Relaxed crystal structures

Rb2CoGaS4 (C2), relaxed in r2SCAN:
{"group": "C2", "cell": {"a": 7.298, "b": 11.743, "c": 5.709, "beta": 113.47}, "sites": [["Rb", "2a", 0, 0.356, 0], ["Rb", "2b", 0, 0.642, 0.5], ["Co", "2a", 0, 0.9957, 0], ["Ga", "2b", 0, 0.0036, 0.5], ["S", "4c", 0.1883, 0.1035, 0.8574], ["S", "4c", 0.8125, 0.8953, 0.6524]]}

Na4LiCoS4 (I222), relaxed in r2SCAN:
{"group": "I222", "cell": {"a": 6.259, "b": 11.287, "c": 5.738}, "sites": [["Co", "2a", 0, 0, 0], ["Li", "2c", 0, 0, 0.5], ["S", "8k", 0.2129, 0.1103, 0.2298], ["Na", "8k", 0.1615, 0.3559, 0.2444]]}

Na4CuCoS4 (I222), relaxed in r2SCAN:
{"group": "I222", "cell": {"a": 6.284, "b": 11.312, "c": 5.574}, "sites": [["Co", "2a", 0, 0, 0], ["Cu", "2c", 0, 0, 0.5], ["S", "8k", 0.2095, 0.1116, 0.2421], ["Na", "8k", 0.1602, 0.3576, 0.2442]]}

Rb2CoFeS4 (C2), relaxed in r2SCAN:
{"group": "C2", "cell": {"a": 7.206, "b": 11.731, "c": 5.47, "beta": 112.2}, "sites": [["Rb", "2a", 0, 0.356, 0], ["Rb", "2b", 0, 0.6456, 0.5], ["Co", "2a", 0, 0.9981, 0], ["Fe", "2b", 0, 0.0039, 0.5], ["S", "4c", 0.1885, 0.1042, 0.8513], ["S", "4c", 0.8117, 0.8978, 0.6545]]}

K3CoS3 (C2/m), relaxed in PBE:
{"group": "C2/m", "cell": {"a": 8.405, "b": 12.863, "c": 7.598, "beta": 104.11}, "sites": [["K", "4g", 0, 0.2536, 0], ["K", "4h", 0, 0.1766, 0.5], ["K", "4i", 0.6092, 0, 0.3548], ["Co", "4i", 0.1544, 0, 0.1412], ["S", "8j", 0.2891, 0.1401, 0.2713], ["S", "4i", 0.1092, 0, 0.8336]]}

K3CoS3 (C2/m), relaxed in r2SCAN:
{"group": "C2/m", "cell": {"a": 8.479, "b": 12.719, "c": 7.419, "beta": 101.4}, "sites": [["K", "4g", 0, 0.2409, 0], ["K", "4h", 0, 0.1722, 0.5], ["K", "4i", 0.6115, 0, 0.3472], ["Co", "4i", 0.1755, 0, 0.1541], ["S", "8j", 0.2957, 0.1434, 0.272], ["S", "4i", 0.0965, 0, 0.8339]]}
